Relaxed crystal structures

Ti4CN2 (Cmcm), relaxed in r2SCAN:
{"group": "Cmcm", "cell": {"a": 2.999, "b": 9.801, "c": 10.083}, "sites": [["Ti", "4a", 0, 0, 0], ["Ti", "4c", 0, 0.4484, 0.25], ["Ti", "8f", 0, 0.2762, 0.6187], ["C", "4c", 0, 0.1012, 0.25], ["N", "8f", 0, 0.3626, 0.0654]]}

Sc2Re2B2C (C2/m), relaxed in r2SCAN:
{"group": "C2/m", "cell": {"a": 10.285, "b": 3.252, "c": 6.572, "beta": 125.92}, "sites": [["Sc", "4i", 0.4303, 0, 0.1791], ["Re", "4i", 0.212, 0, 0.318], ["B", "4i", 0.1046, 0, 0.5537], ["C", "2a", 0, 0, 0]]}

La2RuC4 (Ibam), relaxed in r2SCAN:
{"group": "Ibam", "cell": {"a": 7.919, "b": 10.237, "c": 5.466}, "sites": [["La", "8j", 0.152, 0.3497, 0], ["Ru", "4a", 0, 0, 0.25], ["C", "8j", 0.1687, 0.0729, 0], ["C", "8j", 0.1714, 0.6203, 0]]}
